Relaxed structures from a DFT study of atomic O adsorbed on bare α-quartz SiO2(0001), closed by siloxane bridges

They can include metastable forms and reference structures, such as a clean host or a free molecule. Learned potentials proposed many of the starting structures, and made any amorphous part.

A slab (H14O78Si35), relaxed in r2SCAN+rVV10 with the first 56 atoms held:
127
Lattice="12.8783 0 0 -6.4392 11.153 0 0 0 25" pbc="T T F"
O 4.898 0.035 5
H 0.004 0.703 5.009
O 0.299 1.628 5
H 8.283 2.296 5.009
O 8.578 3.221 5
H 3.683 3.89 5.009
O 3.978 4.815 5
H -0.916 5.483 5.009
O -0.621 6.408 5
H 7.363 7.076 5.009
O 7.658 8.001 5
H 2.764 8.669 5.009
O 3.058 9.595 5
H -1.836 10.263 5.009
H 6.634 0.006 5.192
H 2.035 1.599 5.192
H 10.314 3.192 5.192
H 5.714 4.786 5.192
H 1.115 6.379 5.192
H -3.485 7.972 5.192
H 4.794 9.565 5.192
O 7.541 0.274 5.441
O 2.942 1.867 5.441
O -1.658 3.46 5.441
O 6.621 5.053 5.441
O 2.022 6.647 5.441
O -2.578 8.24 5.441
O 5.701 9.833 5.441
Si 4.106 0.968 6.098
Si -0.493 2.562 6.098
Si 7.786 4.155 6.098
Si 3.187 5.748 6.098
Si -1.413 7.341 6.098
Si 6.866 8.935 6.098
Si 2.267 10.528 6.098
O 9.677 0.513 6.697
O 5.077 2.107 6.697
O 0.478 3.7 6.697
O 8.757 5.293 6.697
O 4.157 6.887 6.697
O -0.442 8.48 6.697
O -5.042 10.073 6.697
O -0.869 1.538 7.291
O 7.41 3.131 7.291
O 2.81 4.724 7.291
O -1.789 6.317 7.291
O 6.49 7.911 7.291
O 1.891 9.504 7.291
O -2.709 11.097 7.291
Si 10.744 0.739 7.89
Si 6.144 2.333 7.89
Si 1.545 3.926 7.89
Si -3.054 5.519 7.89
Si 5.224 7.113 7.89
Si 0.625 8.706 7.89
Si -3.974 10.299 7.89
O 1.936 2.459 8.41
O 4.719 10.441 8.439
O 6.547 0.898 8.502
O 10.225 4.076 8.482
O 5.6 5.67 8.496
O 1.026 7.25 8.451
O -3.537 8.857 8.451
O 10.16 1.578 9.137
O 5.516 3.18 9.11
O 0.98 4.757 9.148
O -3.649 6.364 9.126
O 4.637 7.96 9.13
O 0.07 9.552 9.145
O -4.635 11.108 9.1
Si 1.839 1.459 9.661
Si 10.164 3.074 9.74
Si 5.526 4.654 9.741
Si 0.952 6.264 9.716
Si -3.639 7.864 9.709
Si 4.65 9.462 9.707
Si 0.054 11.044 9.758
O 0.549 1.605 10.623
O 3.136 1.736 10.562
O 7.922 7.994 10.646
O 7.726 0.265 10.738
O 8.87 3.181 10.715
O -1.459 3.418 10.7
O 4.22 4.785 10.724
O 6.788 4.985 10.693
O -0.363 6.376 10.656
O 2.19 6.633 10.694
O -2.399 8.203 10.688
O 3.346 9.593 10.661
O 5.902 9.822 10.662
O -1.237 11.105 10.733
O 5.033 2.535 11.961
Si 0.627 1.461 12.248
Si 3.422 1.865 12.152
Si 8.844 3.035 12.342
Si -1.288 3.498 12.312
Si 4.204 4.771 12.343
Si 6.968 5.107 12.296
Si -0.403 6.226 12.28
Si 2.304 6.774 12.304
Si 7.884 7.835 12.268
Si -2.28 8.263 12.305
Si 3.335 9.446 12.285
Si 6.053 9.922 12.273
Si 7.859 0.316 12.357
Si -1.289 10.94 12.361
O -0.271 4.68 12.69
O 7.989 6.281 12.658
O 3.386 7.888 12.684
O -1.227 9.381 12.744
O -5.763 11.055 12.656
O 8.871 1.487 12.767
O 1.943 2.217 12.767
O -1.775 6.83 12.837
O 6.541 8.491 12.832
O 3.78 0.452 12.863
O -0.696 2.115 12.874
O 7.524 3.736 12.914
O 2.857 5.384 12.916
O 5.524 5.441 12.944
O 0.844 7.039 12.916
O -3.727 8.58 12.927
O 1.993 10.062 12.88
O 4.604 10.213 12.912
O 6.425 0.49 13.049
O 4.186 3.229 13.029
O 10.144 3.753 12.97

A slab (H14O78Si35), relaxed in r2SCAN+rVV10 with the first 56 atoms held:
127
Lattice="12.8783 0 0 -6.4392 11.153 0 0 0 25" pbc="T T F"
O 4.898 0.035 5
H 0.004 0.703 5.009
O 0.299 1.628 5
H 8.283 2.296 5.009
O 8.578 3.221 5
H 3.683 3.89 5.009
O 3.978 4.815 5
H -0.916 5.483 5.009
O -0.621 6.408 5
H 7.363 7.076 5.009
O 7.658 8.001 5
H 2.764 8.669 5.009
O 3.058 9.595 5
H -1.836 10.263 5.009
H 6.634 0.006 5.192
H 2.035 1.599 5.192
H 10.314 3.192 5.192
H 5.714 4.786 5.192
H 1.115 6.379 5.192
H -3.485 7.972 5.192
H 4.794 9.565 5.192
O 7.541 0.274 5.441
O 2.942 1.867 5.441
O -1.658 3.46 5.441
O 6.621 5.053 5.441
O 2.022 6.647 5.441
O -2.578 8.24 5.441
O 5.701 9.833 5.441
Si 4.106 0.968 6.098
Si -0.493 2.562 6.098
Si 7.786 4.155 6.098
Si 3.187 5.748 6.098
Si -1.413 7.341 6.098
Si 6.866 8.935 6.098
Si 2.267 10.528 6.098
O 9.677 0.513 6.697
O 5.077 2.107 6.697
O 0.478 3.7 6.697
O 8.757 5.293 6.697
O 4.157 6.887 6.697
O -0.442 8.48 6.697
O -5.042 10.073 6.697
O -0.869 1.538 7.291
O 7.41 3.131 7.291
O 2.81 4.724 7.291
O -1.789 6.317 7.291
O 6.49 7.911 7.291
O 1.891 9.504 7.291
O -2.709 11.097 7.291
Si 10.744 0.739 7.89
Si 6.144 2.333 7.89
Si 1.545 3.926 7.89
Si -3.054 5.519 7.89
Si 5.224 7.113 7.89
Si 0.625 8.706 7.89
Si -3.974 10.299 7.89
O 1.098 7.256 8.399
O 4.698 10.434 8.447
O 6.52 0.872 8.466
O 1.95 2.476 8.451
O 10.234 4.085 8.504
O 5.605 5.657 8.459
O -3.592 8.848 8.467
O 10.197 1.59 9.149
O 5.547 3.165 9.131
O 0.959 4.767 9.134
O -3.667 6.359 9.12
O 4.614 7.942 9.126
O 0.02 9.518 9.138
O -4.576 11.134 9.126
Si 1.84 1.48 9.708
Si 5.517 4.662 9.719
Si 0.999 6.283 9.663
Si -3.691 7.848 9.721
Si 4.608 9.443 9.707
Si -0.012 11.023 9.721
Si 10.141 3.085 9.772
O 0.507 1.596 10.624
O -0.341 6.488 10.562
O 7.666 0.211 10.698
O 3.074 1.823 10.694
O 8.77 3.138 10.651
O 4.201 4.738 10.671
O 6.751 5.039 10.69
O 2.218 6.62 10.665
O 7.885 7.928 10.688
O -2.453 8.212 10.697
O 3.297 9.564 10.657
O 5.858 9.769 10.674
O -1.327 11.11 10.67
O -1.585 3.479 10.829
Si 0.448 1.416 12.246
Si -0.364 6.331 12.168
Si 7.79 0.281 12.312
Si 3.172 1.893 12.31
Si 8.714 2.987 12.274
Si 4.144 4.596 12.297
O -0.074 4.687 12.339
Si 6.861 5.065 12.307
Si 2.342 6.714 12.28
Si 7.831 7.759 12.311
Si -2.328 8.252 12.309
Si 3.271 9.412 12.282
Si 5.99 9.861 12.287
Si -1.382 10.965 12.297
Si -1.428 3.502 12.493
O -5.842 11.014 12.648
O 8.811 1.442 12.711
O 4.194 3.052 12.733
O 7.896 6.21 12.733
O 3.383 7.855 12.684
O -1.308 9.412 12.725
O -0.927 1.993 12.805
O 7.344 3.62 12.816
O 2.808 5.289 12.849
O -1.746 6.813 12.784
O 3.712 0.476 12.854
O 6.335 0.549 12.945
O 1.707 2.184 12.908
O 5.411 5.357 12.939
O 0.876 7.053 12.878
O 6.497 8.446 12.862
O 1.909 10.024 12.855
O 4.54 10.173 12.917
O 9.933 3.76 12.979
O -3.766 8.485 12.973
O -0.611 4.385 13.738

A slab (H14O78Si35, net moment 2 μB), relaxed in r2SCAN+rVV10 with the first 56 atoms held:
127
Lattice="12.8783 0 0 -6.4392 11.153 0 0 0 25" pbc="T T F"
O 4.898 0.035 5
H 0.004 0.703 5.009
O 0.299 1.628 5
H 8.283 2.296 5.009
O 8.578 3.221 5
H 3.683 3.89 5.009
O 3.978 4.815 5
H -0.916 5.483 5.009
O -0.621 6.408 5
H 7.363 7.076 5.009
O 7.658 8.001 5
H 2.764 8.669 5.009
O 3.058 9.595 5
H -1.836 10.263 5.009
H 6.634 0.006 5.192
H 2.035 1.599 5.192
H 10.314 3.192 5.192
H 5.714 4.786 5.192
H 1.115 6.379 5.192
H -3.485 7.972 5.192
H 4.794 9.565 5.192
O 7.541 0.274 5.441
O 2.942 1.867 5.441
O -1.658 3.46 5.441
O 6.621 5.053 5.441
O 2.022 6.647 5.441
O -2.578 8.24 5.441
O 5.701 9.833 5.441
Si 4.106 0.968 6.098
Si -0.493 2.562 6.098
Si 7.786 4.155 6.098
Si 3.187 5.748 6.098
Si -1.413 7.341 6.098
Si 6.866 8.935 6.098
Si 2.267 10.528 6.098
O 9.677 0.513 6.697
O 5.077 2.107 6.697
O 0.478 3.7 6.697
O 8.757 5.293 6.697
O 4.157 6.887 6.697
O -0.442 8.48 6.697
O -5.042 10.073 6.697
O -0.869 1.538 7.291
O 7.41 3.131 7.291
O 2.81 4.724 7.291
O -1.789 6.317 7.291
O 6.49 7.911 7.291
O 1.891 9.504 7.291
O -2.709 11.097 7.291
Si 10.744 0.739 7.89
Si 6.144 2.333 7.89
Si 1.545 3.926 7.89
Si -3.054 5.519 7.89
Si 5.224 7.113 7.89
Si 0.625 8.706 7.89
Si -3.974 10.299 7.89
O 6.545 0.881 8.457
O 1.944 2.473 8.457
O 10.225 4.067 8.457
O 5.623 5.66 8.456
O 1.024 7.254 8.457
O -3.574 8.846 8.455
O 4.705 10.44 8.457
O 10.154 1.574 9.134
O 5.552 3.167 9.133
O 0.955 4.761 9.134
O -3.645 6.354 9.134
O 4.634 7.948 9.134
O 0.035 9.541 9.134
O -4.563 11.134 9.134
Si 1.862 1.481 9.719
Si 10.142 3.074 9.719
Si 5.54 4.668 9.718
Si 0.942 6.261 9.719
Si -3.658 7.855 9.717
Si 4.621 9.448 9.719
Si 0.023 11.042 9.718
O 7.705 0.244 10.688
O 0.55 1.585 10.669
O 3.106 1.837 10.689
O 8.83 3.18 10.668
O -1.493 3.429 10.689
O 4.229 4.774 10.668
O 6.785 5.02 10.687
O -0.371 6.365 10.668
O 2.185 6.616 10.69
O 7.909 7.962 10.666
O -2.413 8.211 10.686
O 3.309 9.553 10.668
O 5.865 9.804 10.689
O -1.29 11.147 10.667
Si 7.832 0.319 12.304
Si 0.508 1.432 12.294
Si 3.232 1.913 12.304
Si 8.787 3.026 12.293
Si -1.367 3.504 12.305
Si 4.188 4.622 12.293
Si 6.913 5.097 12.302
Si -0.413 6.212 12.293
Si 2.311 6.692 12.305
Si 7.863 7.805 12.291
Si -2.283 8.286 12.3
Si 3.267 9.4 12.293
Si 5.991 9.878 12.304
Si -1.331 10.995 12.293
O 8.864 1.475 12.707
O 4.264 3.07 12.707
O -0.336 4.661 12.709
O 7.95 6.253 12.697
O 3.343 7.849 12.708
O -1.254 9.443 12.706
O -5.855 11.033 12.708
O 3.761 0.496 12.854
O 6.378 0.6 12.934
O -0.839 2.087 12.855
O 1.778 2.191 12.935
O 7.441 3.682 12.855
O 10.058 3.784 12.935
O 2.841 5.276 12.856
O 5.46 5.38 12.932
O -1.762 6.868 12.851
O 0.857 6.971 12.934
O 6.518 8.46 12.852
O -3.741 8.571 12.924
O 1.92 10.055 12.854
O 4.537 10.158 12.934
O -3.895 7.546 15.283
